Relaxed surfaces of Zr3TlB5 (R-3m)

Miller indices refer to the conventional cell with roughly a = 3.2 Å, c = 76.6 Å. A slab's termination, or an adsorbate's site, needn't be the most stable one. Unless it was free, the lattice is the bulk crystal's, which may come from another functional.

A (0001) slab (10 B, 2 Tl and 6 Zr atoms), relaxed in r2SCAN:
18
Lattice="3.1991 0 0 -1.5996 2.7705 0 0 0 37.6296" pbc="T T F"
Tl 0 0 7.428
Zr 1.6 0.924 10.057
B 0 0 11.741
B 0 1.847 11.738
Zr 1.6 0.924 13.509
B 0 0 15.282
B 0 1.847 15.282
Zr 1.6 0.924 17.055
B 0 0 18.814
B 0 1.847 18.815
Zr 1.6 0.924 20.575
B 0 0 22.348
B 0 1.847 22.348
Zr 1.6 0.924 24.121
B 0 0 25.891
B 0 1.847 25.889
Zr 1.6 0.924 27.573
Tl 0 1.847 30.201

A (0 1 -1 14) slab (50 B, 10 Tl and 30 Zr atoms), relaxed in r2SCAN with the first 38 atoms held:
90
Lattice="3.1991 0 0 0 28.6192 0 0 0 28.419" pbc="T T F"
B 0 21.296 11.747
Zr 1.6 23.296 11.725
Tl 0 9.26 11.863
Zr 0 2.229 12.443
B 1.6 4.22 12.416
B 1.6 0.23 12.467
B 1.6 16.89 12.621
Zr 0 18.881 12.594
B 1.6 20.879 12.571
Tl 0 11.85 13.174
B 0 24.447 13.342
Zr 1.6 26.432 13.313
B 0 28.432 13.29
B 0 16.468 13.443
Zr 1.6 14.544 13.504
Zr 0 5.313 14.005
B 1.6 3.39 14.066
B 1.6 20.045 14.219
Zr 0 22.045 14.197
B 1.6 24.03 14.167
Tl 1.6 8.008 14.335
Zr 1.6 0.977 14.915
B 0 2.968 14.888
B 0 27.598 14.938
B 0 19.627 15.043
B 0 15.638 15.093
Zr 1.6 17.629 15.066
Tl 1.6 10.598 15.646
B 1.6 23.195 15.814
Zr 0 25.181 15.784
B 1.6 27.181 15.762
B 1.6 15.216 15.914
Zr 0 13.293 15.976
B 0 2.138 16.538
Zr 1.6 4.062 16.477
B 0 22.779 16.639
B 0 18.793 16.691
Zr 1.6 20.793 16.668
Zr 0 4.584 7.571
B 1.6 2.774 7.697
B 0 2.296 8.331
Zr 1.6 0.279 8.388
B 0 27.053 8.55
Zr 0 7.692 8.976
B 1.6 5.801 9.119
Tl 1.6 10.45 9.131
Zr 0 24.524 9.248
B 1.6 26.545 9.177
B 1.6 22.654 9.403
B 0 5.414 9.922
B 0 1.441 9.994
Zr 1.6 3.458 10.034
B 0 22.156 10.037
Zr 1.6 20.153 10.137
Tl 1.6 13.29 10.159
B 0 18.251 10.273
B 1.6 1.029 10.81
B 1.6 17.766 10.901
B 1.6 25.686 10.852
Zr 0 27.674 10.89
Zr 0 15.89 11.013
Zr 1.6 6.58 11.464
B 0 4.645 11.62
B 0 25.261 11.664
Tl 0 6.62 17.222
B 1.6 1.736 17.363
B 1.6 26.282 17.441
Zr 0 28.285 17.411
Zr 0 16.386 17.487
B 1.6 18.387 17.519
B 1.6 14.406 17.587
B 0 25.803 18.104
B 0 21.919 18.345
Zr 1.6 23.934 18.256
Tl 0 9.318 18.399
Zr 1.6 12.028 18.434
B 0 13.982 18.401
Zr 0 2.971 18.926
B 1.6 21.413 18.981
B 1.6 0.951 19.064
Zr 0 19.555 19.138
B 1.6 17.536 19.191
B 0 0.739 19.5
B 0 17.044 19.827
B 0 13.181 20.048
Zr 1.6 15.193 19.998
Tl 1.6 5.375 20.179
B 1.6 12.694 20.712
Tl 1.6 8.227 21.117
Zr 0 11.031 21.102

A (1 0 -1 16) slab (50 B, 10 Tl and 30 Zr atoms), relaxed in r2SCAN with the first 36 atoms held:
90
Lattice="3.1991 0 0 0 29.4997 0 0 0 28.1728" pbc="T T F"
Zr 0 22.694 12.143
B 1.6 24.693 12.053
B 1.6 20.711 12.223
Tl 0 7.68 12.296
Zr 0 10.814 12.616
B 1.6 12.743 12.567
B 0 29.146 12.677
Zr 1.6 27.152 12.764
B 0 25.155 12.852
B 0 17.191 13.193
Zr 1.6 15.195 13.282
Zr 0 2.032 13.43
B 0 13.201 13.369
B 1.6 0.104 13.479
Tl 0 5.167 13.75
B 1.6 21.635 13.822
Zr 0 19.652 13.903
B 1.6 17.654 13.993
Zr 1.6 24.082 14.54
B 0 26.08 14.451
B 0 22.099 14.621
Tl 1.6 9.067 14.694
Zr 1.6 12.202 15.014
B 0 14.131 14.964
B 1.6 1.034 15.075
Zr 0 28.54 15.162
B 1.6 26.543 15.25
B 1.6 18.579 15.591
Zr 0 16.582 15.68
Zr 1.6 3.42 15.828
B 1.6 14.589 15.766
B 0 1.492 15.877
Tl 1.6 6.555 16.148
B 0 23.023 16.22
Zr 1.6 21.04 16.301
B 0 19.042 16.39
Tl 0 5.052 6.829
Zr 0 8.274 7.622
B 1.6 9.968 7.904
B 0 10.473 8.54
Zr 1.6 12.493 8.495
Tl 0 2.349 8.561
B 0 14.358 8.56
Zr 0 16.904 9.122
B 1.6 14.882 9.168
B 1.6 18.759 9.194
Tl 1.6 6.282 9.568
Zr 1.6 21.315 9.747
B 0 19.297 9.793
B 0 23.197 9.788
B 0 11.372 10.147
Zr 1.6 9.402 10.226
B 1.6 23.731 10.394
Zr 0 25.736 10.381
B 1.6 27.631 10.408
B 1.6 15.825 10.79
B 1.6 11.83 10.94
Zr 0 13.821 10.932
Zr 1.6 0.542 10.96
B 0 28.158 11.009
Tl 1.6 3.737 11.203
B 0 20.253 11.416
B 0 16.29 11.579
Zr 1.6 18.269 11.559
Zr 0 25.461 16.882
B 1.6 27.436 16.863
B 1.6 23.479 17.027
Tl 0 10.492 17.391
Zr 0 13.695 17.388
B 1.6 15.564 17.444
Zr 1.6 0.401 17.507
B 0 2.39 17.494
B 0 27.9 17.65
B 0 16.075 18.041
B 0 19.998 18.048
Zr 1.6 17.996 18.059
Zr 0 4.824 18.223
B 1.6 2.84 18.285
B 1.6 24.429 18.645
B 1.6 20.534 18.654
Zr 0 22.412 18.697
Tl 0 8.031 19.202
B 0 24.965 19.247
Zr 1.6 26.816 19.319
B 0 28.831 19.268
Zr 0 1.707 19.938
B 1.6 3.703 19.882
B 1.6 29.351 19.878
B 0 4.19 20.538
Zr 1.6 5.844 20.84

A (1 0 -1 13) slab (50 B, 10 Tl and 30 Zr atoms), relaxed in r2SCAN with the first 48 atoms held:
90
Lattice="3.1991 0 0 -1.5996 28.214 0 0 0 30.1081" pbc="T T F"
Tl 0 4.221 11.929
B 0 12.836 11.96
Zr 1.6 14.835 12.041
B 0 16.817 12.129
Zr 0 7.317 12.514
B 0 24.786 12.464
B 1.6 9.243 12.629
Zr 1.6 26.712 12.579
B 1.6 17.211 12.964
Zr 0 19.194 13.053
B 1.6 21.193 13.133
Tl 0 1.594 13.164
B 0 9.631 13.467
Zr 1.6 11.625 13.55
B 0 13.622 13.632
B 0 21.586 13.969
Zr 1.6 23.583 14.051
B 0 25.577 14.134
Tl 1.6 5.4 14.436
B 1.6 14.015 14.468
Zr 0 16.013 14.548
B 1.6 17.996 14.636
Zr 1.6 8.496 15.022
B 1.6 25.965 14.972
B 0 10.422 15.137
Zr 0 27.891 15.086
B 0 18.39 15.472
Zr 1.6 20.373 15.56
B 0 22.372 15.64
Tl 1.6 2.773 15.672
B 1.6 10.81 15.975
Zr 0 12.804 16.058
B 1.6 14.801 16.139
B 1.6 22.765 16.476
Zr 0 24.762 16.558
B 1.6 26.756 16.641
Tl 0 6.579 16.944
B 0 15.194 16.975
Zr 1.6 17.192 17.055
B 0 19.175 17.144
Zr 0 9.675 17.529
B 0 27.144 17.479
Zr 0 0.855 17.594
B 1.6 11.601 17.644
B 1.6 19.569 17.979
Zr 0 21.552 18.067
B 1.6 23.551 18.148
Tl 0 3.952 18.179
Zr 0 5.335 7.3
B 1.6 6.952 7.749
B 0 7.379 8.45
Zr 1.6 9.366 8.56
Tl 1.6 3.023 8.74
B 0 11.209 8.778
B 1.6 11.672 9.431
Zr 0 13.684 9.539
B 1.6 15.535 9.747
Zr 1.6 6.127 9.997
B 0 8.102 10.114
Tl 1.6 0.476 10.424
B 0 16.021 10.402
Zr 1.6 18.038 10.549
B 0 19.912 10.751
B 1.6 8.483 10.939
Zr 0 10.46 11.098
B 1.6 12.462 11.122
B 1.6 20.395 11.4
Zr 0 22.419 11.567
B 1.6 24.313 11.771
B 0 12.074 18.337
Zr 1.6 13.968 18.541
B 0 15.991 18.708
B 0 23.925 18.986
Zr 1.6 25.927 19.01
B 0 27.904 19.169
B 1.6 16.474 19.357
Zr 0 18.348 19.559
Tl 1.6 7.697 19.684
B 1.6 20.366 19.706
B 0 0.071 19.994
Zr 1.6 2.045 20.111
B 0 20.851 20.361
Zr 1.6 22.702 20.569
B 0 24.714 20.677
B 1.6 25.177 21.33
Tl 1.6 5.149 21.368
Zr 0 27.02 21.548
B 0 0.794 21.658
B 1.6 1.22 22.359
Zr 0 2.837 22.808

A (0 1 -1 11) slab (40 B, 8 Tl and 24 Zr atoms), relaxed in r2SCAN with the first 27 atoms held:
72
Lattice="3.1991 0 0 1.5996 27.4789 0 0 0 25.1313" pbc="T T F"
B 1.6 7.933 11.136
B 3.199 15.53 11.177
B 1.6 23.121 11.216
Tl 1.6 3.309 11.285
Zr 3.199 6.023 11.37
Zr 1.6 13.555 11.385
Zr 3.199 21.141 11.422
B 3.199 11.565 11.588
B 1.6 19.153 11.625
B 1.6 11.224 12.446
B 3.199 18.811 12.483
Zr 3.199 9.236 12.649
Zr 1.6 16.821 12.685
Zr 3.199 24.354 12.7
Tl 1.6 27.067 12.786
B 1.6 7.255 12.855
B 3.199 14.846 12.893
B 1.6 22.443 12.934
B 3.199 6.909 13.711
B 1.6 14.506 13.752
B 3.199 22.097 13.79
Tl 3.199 2.285 13.859
Zr 1.6 4.999 13.945
Zr 3.199 12.531 13.96
Zr 1.6 20.117 13.996
B 1.6 10.541 14.162
B 3.199 18.128 14.199
Tl 3.199 1.584 7.219
Zr 3.199 26.247 7.47
Zr 3.199 11.241 7.612
Zr 1.6 18.782 7.642
B 1.6 9.432 7.866
B 3.199 16.979 7.895
B 1.6 24.551 7.921
Tl 3.199 4.486 8.092
B 3.199 9.009 8.526
B 1.6 16.555 8.573
B 3.199 24.128 8.616
Zr 1.6 7.144 8.784
Zr 3.199 14.613 8.848
Zr 1.6 22.176 8.89
B 1.6 12.584 9.05
B 3.199 20.15 9.081
B 3.199 12.244 9.869
B 1.6 19.817 9.901
Tl 1.6 0.673 9.993
Zr 1.6 10.289 10.14
Zr 3.199 17.855 10.169
Zr 1.6 25.408 10.156
B 3.199 8.289 10.301
B 1.6 15.872 10.336
B 3.199 23.477 10.365
B 3.199 10.23 15.035
B 1.6 17.817 15.069
Zr 1.6 8.183 15.241
Zr 3.199 15.778 15.28
Zr 1.6 23.292 15.267
B 3.199 6.204 15.443
B 1.6 13.824 15.478
B 3.199 21.445 15.549
Tl 3.199 25.944 15.898
B 1.6 5.791 16.166
B 3.199 13.432 16.187
B 1.6 21.051 16.223
Zr 1.6 11.644 16.522
Zr 3.199 4.124 16.615
Zr 3.199 19.222 16.553
Tl 1.6 1.351 16.693
B 3.199 9.565 16.819
B 1.6 17.158 16.859
B 1.6 9.379 17.272
B 3.199 16.979 17.316

A (01-18) slab (40 B, 8 Tl and 24 Zr atoms), relaxed in r2SCAN with the first 28 atoms held:
72
Lattice="3.1991 0 0 0 26.5797 0 0 0 25.551" pbc="T T F"
B 0 14.143 10.858
B 0 21.446 11.049
B 1.6 25.095 11.143
Zr 1.6 19.501 11.447
Tl 1.6 6.505 11.532
Zr 0 3.796 11.71
B 1.6 13.881 11.744
B 0 17.54 11.841
B 0 24.838 12.03
B 1.6 1.917 12.128
Zr 0 12.002 12.162
Tl 1.6 9.293 12.339
Zr 1.6 22.877 12.424
B 1.6 17.283 12.728
B 0 20.932 12.823
B 0 1.656 13.013
Zr 0 15.324 13.123
Zr 1.6 26.284 13.41
B 1.6 13.373 13.52
B 1.6 20.676 13.71
B 0 24.325 13.805
Zr 0 18.731 14.109
Tl 0 5.735 14.194
Zr 1.6 3.026 14.371
B 0 13.111 14.405
B 1.6 16.77 14.503
B 1.6 24.068 14.692
B 0 1.147 14.789
B 0 3.022 7.834
B 0 22.303 7.846
Zr 0 16.8 7.913
Zr 1.6 1.221 8.092
B 1.6 15.033 8.342
B 1.6 22.169 8.327
Tl 0 7.234 8.602
B 0 25.991 8.64
Zr 1.6 4.44 8.834
Zr 0 20.179 8.836
B 0 14.681 9.037
Tl 0 10.157 9.184
B 1.6 18.255 9.222
B 1.6 25.657 9.355
B 0 2.624 9.523
Zr 1.6 12.854 9.492
Zr 0 23.697 9.743
B 0 18.004 10.076
B 1.6 21.696 10.159
B 1.6 2.406 10.373
Zr 1.6 16.104 10.529
Zr 0 0.477 10.812
Zr 1.6 11.186 14.753
Zr 0 22.103 15.019
Tl 0 8.469 15.21
B 0 16.521 15.389
B 1.6 20.211 15.48
B 1.6 0.857 15.611
Zr 1.6 14.513 15.804
Zr 0 25.492 16.135
B 0 12.533 16.163
B 0 19.954 16.332
B 1.6 23.516 16.49
Zr 1.6 18.037 16.717
B 1.6 12.179 16.91
Zr 0 2.022 17.135
B 0 16.04 17.216
B 0 23.14 17.202
B 1.6 0.391 17.269
Tl 1.6 4.806 17.295
Zr 0 10.563 17.522
Zr 1.6 21.423 17.644
B 1.6 15.911 17.7
Tl 1.6 7.787 18.058

A (0 1 -1 11) slab (40 B, 8 Tl and 24 Zr atoms), relaxed in r2SCAN with the first 36 atoms held:
72
Lattice="3.1991 0 0 1.5996 27.4789 0 0 0 26.5237" pbc="T T F"
B 1.6 1.575 11.135
B 1.6 21.466 11.098
Zr 3.199 19.478 11.301
Zr 1.6 27.063 11.337
Zr 1.6 7.117 11.352
Tl 3.199 9.83 11.438
B 1.6 17.498 11.507
B 3.199 25.088 11.545
B 3.199 5.207 11.586
B 1.6 4.86 12.442
B 3.199 17.151 12.363
B 1.6 24.748 12.404
Tl 3.199 12.527 12.511
Zr 3.199 2.88 12.649
Zr 1.6 15.241 12.597
Zr 3.199 22.773 12.612
B 1.6 20.783 12.814
B 1.6 0.892 12.851
B 3.199 0.55 13.709
B 3.199 20.442 13.672
Zr 3.199 6.093 13.927
Zr 1.6 18.454 13.875
Zr 3.199 26.039 13.912
Tl 1.6 8.806 14.012
B 3.199 16.473 14.081
B 1.6 24.064 14.12
B 1.6 4.182 14.161
B 1.6 16.127 14.937
B 3.199 3.836 15.017
B 3.199 23.724 14.978
Tl 1.6 11.503 15.086
Zr 1.6 1.856 15.223
Zr 3.199 14.217 15.171
Zr 1.6 21.749 15.186
B 3.199 19.759 15.388
B 1.6 27.346 15.426
Zr 3.199 4.816 7.591
B 1.6 3.016 7.862
B 3.199 2.593 8.531
Tl 1.6 10.688 8.561
Zr 3.199 8.004 8.718
Zr 1.6 0.59 8.776
B 1.6 6.156 9.041
B 1.6 26.223 9.092
B 3.199 18.295 9.275
Tl 1.6 13.534 9.397
B 1.6 18.122 9.734
B 3.199 25.772 9.763
B 3.199 5.837 9.867
Zr 1.6 3.894 10.139
Zr 3.199 16.151 10.059
Zr 1.6 23.751 10.053
B 3.199 1.894 10.279
B 3.199 21.911 10.383
B 3.199 26.902 16.14
B 1.6 19.44 16.245
Zr 3.199 17.44 16.385
Zr 1.6 5.182 16.465
Zr 1.6 25.062 16.47
B 1.6 15.497 16.657
B 3.199 3.212 16.79
B 3.199 23.041 16.761
Tl 3.199 7.799 17.127
B 1.6 3.038 17.249
B 1.6 22.59 17.431
B 3.199 15.177 17.482
Zr 3.199 20.744 17.747
Zr 1.6 13.329 17.805
Tl 3.199 10.646 17.963
B 1.6 18.741 17.993
B 3.199 18.317 18.662
Zr 1.6 16.518 18.933

A (01-15) slab (40 B, 8 Tl and 24 Zr atoms), relaxed in r2SCAN with the first 32 atoms held:
72
Lattice="3.1991 0 0 1.5996 25.9464 0 0 0 27.4433" pbc="T T F"
B 1.6 19.841 11.696
Zr 3.199 25.21 11.728
B 3.199 4.654 11.764
B 3.199 16.192 11.974
B 1.6 23.316 12.324
Zr 1.6 2.754 12.359
Tl 3.199 8.833 12.52
Zr 1.6 14.366 12.582
B 3.199 19.677 12.604
B 3.199 0.846 12.953
Zr 1.6 6.157 12.975
Tl 3.199 11.69 13.037
Zr 1.6 17.768 13.198
B 3.199 23.153 13.233
B 3.199 4.331 13.583
B 3.199 15.869 13.793
Zr 1.6 21.259 13.829
B 1.6 0.681 13.861
B 3.199 19.348 14.422
B 1.6 4.161 14.491
Zr 1.6 24.717 14.454
B 1.6 15.699 14.7
Zr 3.199 2.261 15.086
B 3.199 22.823 15.05
Tl 1.6 8.34 15.246
Zr 3.199 13.873 15.309
B 1.6 19.184 15.331
B 1.6 0.353 15.679
Zr 3.199 5.664 15.701
Tl 1.6 11.197 15.763
Zr 3.199 17.275 15.924
B 1.6 22.66 15.959
B 3.199 1.728 7.875
B 1.6 1.655 8.371
Zr 1.6 22.175 8.49
B 3.199 16.733 8.713
Zr 1.6 25.668 9.049
B 3.199 20.491 9.1
B 1.6 16.65 9.203
Tl 1.6 9.169 9.514
B 3.199 23.766 9.641
Zr 3.199 3.233 9.681
Tl 1.6 12.114 9.738
Zr 3.199 14.785 9.896
B 1.6 20.225 9.864
B 1.6 1.334 10.224
Zr 3.199 6.599 10.27
Zr 3.199 18.322 10.438
B 1.6 23.611 10.511
B 1.6 4.808 10.894
B 3.199 1.17 11.124
B 1.6 16.351 11.075
Zr 3.199 21.766 11.166
B 1.6 3.824 16.318
B 3.199 0.197 16.538
B 1.6 15.403 16.523
Zr 3.199 20.709 16.588
Zr 3.199 24.273 17.124
B 3.199 3.67 17.21
B 1.6 18.815 17.2
B 3.199 15.248 17.399
Zr 1.6 1.759 17.755
B 1.6 22.361 17.837
B 3.199 18.559 17.969
Zr 1.6 13.475 18.052
B 3.199 22.277 18.331
Zr 1.6 5.18 18.42
Tl 3.199 7.884 18.532
Zr 1.6 16.832 18.568
Tl 3.199 10.858 18.758
B 3.199 3.313 19.07
B 1.6 3.216 19.563

A (0 1 -1 14) slab (50 B, 10 Tl and 30 Zr atoms), relaxed in r2SCAN with the first 30 atoms held:
90
Lattice="3.1991 0 0 0 28.6192 0 0 0 26.857" pbc="T T F"
Tl 0 11.85 11.612
B 0 28.432 11.728
B 0 24.447 11.78
Zr 1.6 26.432 11.751
Zr 1.6 14.544 11.942
B 0 16.468 11.881
Zr 0 5.313 12.443
B 1.6 3.39 12.504
Zr 0 22.045 12.635
B 1.6 24.03 12.605
B 1.6 20.045 12.657
Tl 1.6 8.008 12.773
B 0 2.968 13.326
Zr 1.6 0.977 13.353
B 0 27.598 13.376
B 0 15.638 13.531
Zr 1.6 17.629 13.504
B 0 19.627 13.481
Tl 1.6 10.598 14.084
Zr 0 25.181 14.222
B 1.6 27.181 14.2
B 1.6 23.195 14.252
Zr 0 13.293 14.414
B 1.6 15.216 14.353
Zr 1.6 4.062 14.915
B 0 2.138 14.976
B 0 18.793 15.129
Zr 1.6 20.793 15.106
B 0 22.779 15.077
Tl 0 6.757 15.245
Zr 0 7.646 7.384
Tl 1.6 10.486 7.425
B 1.6 5.961 7.72
Zr 0 24.571 7.7
B 1.6 26.351 7.809
B 1.6 22.638 7.892
Zr 1.6 3.443 8.432
B 0 5.462 8.377
B 0 22.157 8.499
B 0 1.609 8.596
Tl 1.6 13.299 8.567
Zr 1.6 20.143 8.591
B 0 18.26 8.755
B 1.6 1.102 9.229
Zr 0 27.67 9.166
B 1.6 17.778 9.378
B 1.6 25.655 9.374
Zr 0 15.897 9.465
B 0 4.64 10.024
Zr 1.6 6.59 10.011
Tl 0 9.331 10.085
B 0 21.281 10.18
Zr 1.6 23.282 10.22
B 0 25.258 10.16
B 1.6 4.206 10.836
B 1.6 0.218 10.888
Zr 0 2.225 10.938
B 1.6 20.865 10.998
B 1.6 16.9 11.075
Zr 0 18.891 11.094
B 1.6 1.706 15.782
Zr 0 28.334 15.763
Zr 0 16.382 15.919
B 1.6 26.36 15.859
B 1.6 14.4 16.021
B 1.6 18.388 15.969
Zr 1.6 23.943 16.637
B 0 21.968 16.697
B 0 25.945 16.677
Tl 0 9.275 16.772
Zr 1.6 12.016 16.846
B 0 13.967 16.833
Zr 0 2.709 17.392
B 1.6 0.828 17.479
B 1.6 21.571 17.483
B 1.6 17.504 17.628
Zr 0 19.556 17.691
B 0 0.346 18.102
Tl 1.6 5.307 18.29
B 0 16.997 18.261
Zr 1.6 27.083 18.266
Zr 1.6 15.163 18.425
B 0 25.068 18.358
B 0 13.144 18.48
B 1.6 20.875 19.048
B 1.6 24.588 18.965
B 1.6 12.645 19.137
Zr 0 22.654 19.157
Tl 1.6 8.12 19.432
Zr 0 10.961 19.473

A (10-14) slab (40 B, 8 Tl and 24 Zr atoms), relaxed in r2SCAN with the first 44 atoms held:
72
Lattice="3.1991 0 0 0 25.7981 0 0 0 30.3417" pbc="T T F"
Zr 1.6 20.152 11.817
B 0 25.533 11.972
Zr 1.6 16.73 12.312
B 1.6 3.363 12.38
Zr 0 8.671 12.545
B 0 22.038 12.478
B 1.6 25.666 12.886
Zr 0 5.25 13.04
B 0 18.538 12.984
B 1.6 22.17 13.392
Zr 0 1.739 13.548
Tl 0 14.335 13.592
B 1.6 7.133 13.701
B 1.6 18.665 13.899
Tl 0 11.463 14.008
Zr 0 24.059 14.052
B 1.6 3.628 14.208
B 0 7.26 14.616
Zr 0 20.548 14.559
B 1.6 0.132 14.714
B 0 3.76 15.122
Zr 0 17.127 15.054
B 1.6 22.435 15.22
Zr 1.6 9.068 15.287
B 0 0.265 15.628
B 1.6 18.935 15.726
Zr 1.6 5.646 15.782
B 0 22.567 16.134
Zr 1.6 2.136 16.29
Tl 1.6 14.732 16.334
B 0 7.529 16.443
B 0 19.062 16.641
Tl 1.6 11.859 16.75
Zr 1.6 24.456 16.793
B 0 4.024 16.95
Zr 1.6 20.945 17.301
B 1.6 7.656 17.358
B 0 0.528 17.456
Zr 1.6 17.523 17.796
B 1.6 4.157 17.864
Zr 0 9.465 18.029
B 0 22.832 17.962
B 1.6 0.662 18.37
Zr 0 6.043 18.524
B 0 17.913 7.851
B 1.6 17.967 8.341
Zr 0 19.901 9.101
Zr 0 16.387 9.541
B 1.6 21.607 9.866
B 1.6 18.187 10.234
Tl 1.6 13.805 10.291
B 0 21.821 10.623
Zr 1.6 1.435 10.917
Tl 1.6 10.927 11.051
B 0 18.304 11.137
Zr 1.6 23.633 11.338
B 0 3.134 11.586
B 1.6 23.029 18.737
Zr 0 2.569 19.06
B 1.6 7.9 19.204
Tl 0 15.278 19.292
Zr 0 24.708 19.49
B 1.6 4.428 19.713
Tl 0 12.408 20.041
B 0 8.019 20.106
B 1.6 0.858 20.267
B 0 4.632 20.487
B 0 0.927 20.75
Zr 1.6 9.834 20.786
Zr 1.6 6.319 21.244
B 0 8.26 21.997
B 1.6 8.324 22.484

A (1 0 -1 16) slab (50 B, 10 Tl and 30 Zr atoms), relaxed in r2SCAN with the first 36 atoms held:
90
Lattice="3.1991 0 0 0 29.4997 0 0 0 26.6487" pbc="T T F"
Zr 0 19.919 11.245
B 1.6 21.917 11.156
B 1.6 17.936 11.326
Tl 0 4.904 11.398
Zr 0 8.039 11.718
B 1.6 9.967 11.669
B 0 26.37 11.78
Zr 1.6 24.376 11.866
B 0 22.38 11.955
B 0 14.416 12.296
Zr 1.6 12.419 12.384
B 0 10.425 12.471
Zr 0 28.757 12.533
B 1.6 26.828 12.582
Tl 0 2.392 12.852
B 1.6 18.86 12.925
Zr 0 16.877 13.006
B 1.6 14.878 13.095
Zr 1.6 21.307 13.643
B 0 23.305 13.554
B 0 19.324 13.724
Tl 1.6 6.292 13.796
Zr 1.6 9.427 14.116
B 0 11.355 14.067
B 1.6 27.758 14.178
Zr 0 25.764 14.264
B 1.6 23.768 14.353
B 1.6 15.804 14.694
Zr 0 13.807 14.782
Zr 1.6 0.645 14.93
B 1.6 11.813 14.869
B 0 28.216 14.98
Tl 1.6 3.78 15.25
B 0 20.248 15.323
Zr 1.6 18.264 15.404
B 0 16.266 15.493
Tl 0 28.753 7.468
Zr 1.6 9.698 7.578
B 0 11.595 7.686
Zr 0 25.665 7.72
B 0 7.89 7.762
B 1.6 24.082 7.968
Zr 0 14.133 8.221
B 1.6 12.107 8.283
B 1.6 15.979 8.302
Tl 1.6 3.527 8.734
Zr 1.6 18.524 8.847
B 0 16.508 8.91
B 0 20.363 8.901
Zr 1.6 6.733 9.032
B 0 8.672 9.307
Zr 0 22.922 9.404
B 1.6 20.91 9.506
B 1.6 24.935 9.466
B 1.6 13.061 9.892
Zr 0 11.062 10.044
Tl 1.6 0.87 10.137
B 1.6 9.076 10.081
Zr 1.6 27.321 10.106
B 0 25.416 10.209
B 0 17.471 10.523
B 0 13.519 10.683
Zr 1.6 15.491 10.668
Zr 0 22.693 15.981
B 1.6 24.664 15.966
B 1.6 20.712 16.126
B 1.6 12.767 16.439
Tl 0 7.814 16.511
Zr 0 10.862 16.543
Zr 1.6 27.121 16.605
B 0 29.107 16.567
B 0 25.123 16.757
B 0 17.273 17.143
B 0 13.248 17.183
Zr 1.6 15.261 17.245
B 1.6 0.012 17.342
Zr 0 1.951 17.617
B 1.6 17.821 17.748
B 1.6 21.675 17.739
Zr 0 19.659 17.802
Tl 0 5.157 17.914
B 0 22.204 18.347
Zr 1.6 24.05 18.428
B 0 26.077 18.366
B 0 14.101 18.681
B 1.6 0.794 18.886
Zr 1.6 12.518 18.929
B 1.6 26.588 18.963
Zr 0 28.485 19.07
Tl 1.6 9.43 19.18

A (1 0 -1 10) slab (40 B, 8 Tl and 24 Zr atoms), relaxed in r2SCAN with the first 27 atoms held:
72
Lattice="3.1991 0 0 0 27.1511 0 0 0 25.2874" pbc="T T F"
B 1.6 20.185 10.842
B 0 0.629 11.041
Zr 0 22.163 11.108
B 1.6 8.217 11.242
Zr 1.6 2.595 11.312
Tl 0 15.883 11.416
B 1.6 24.144 11.374
Zr 0 10.124 11.535
B 0 4.578 11.577
B 0 24.458 12.242
Zr 0 18.912 12.284
B 1.6 4.892 12.445
Tl 0 13.153 12.403
Zr 1.6 26.441 12.507
B 1.6 20.819 12.577
Zr 0 6.873 12.711
B 0 1.256 12.778
B 1.6 8.85 12.977
B 0 21.128 13.447
B 1.6 1.571 13.646
Zr 1.6 23.105 13.714
B 0 9.16 13.848
Zr 0 3.537 13.917
Tl 1.6 16.825 14.021
B 0 25.086 13.979
Zr 1.6 11.066 14.14
B 1.6 5.52 14.182
Zr 0 5.046 7.61
B 1.6 6.841 7.92
B 0 26.713 7.898
B 0 19.419 8.35
B 1.6 26.879 8.372
Zr 1.6 21.232 8.481
B 0 7.239 8.589
Tl 1.6 14.959 8.57
Zr 0 1.744 8.749
Zr 1.6 9.064 8.948
B 0 23.096 8.897
B 1.6 3.688 9.012
Zr 1.6 18.065 9.409
Tl 1.6 12.098 9.452
B 1.6 23.468 9.6
B 0 3.995 9.848
Zr 0 25.446 9.879
B 0 19.929 10.009
B 1.6 0.32 10.172
Zr 1.6 5.921 10.173
B 0 7.895 10.401
B 1.6 25.392 14.844
Zr 1.6 19.831 14.932
Zr 0 0.227 15.045
B 0 5.818 15.053
B 0 21.753 15.152
Zr 1.6 7.838 15.337
Tl 1.6 14.119 15.327
B 1.6 2.146 15.382
B 0 9.818 15.606
B 1.6 22.094 15.967
B 0 2.454 16.216
B 1.6 10.201 16.338
Zr 0 24.063 16.379
Zr 1.6 4.391 16.476
B 1.6 26.061 16.603
B 0 6.414 16.844
Zr 0 11.85 16.863
Tl 0 17.829 17.016
B 1.6 6.57 17.318
B 0 26.478 17.29
Zr 1.6 1.071 17.618
Zr 0 21.048 17.553
B 1.6 22.646 17.594
Tl 0 14.895 18.232
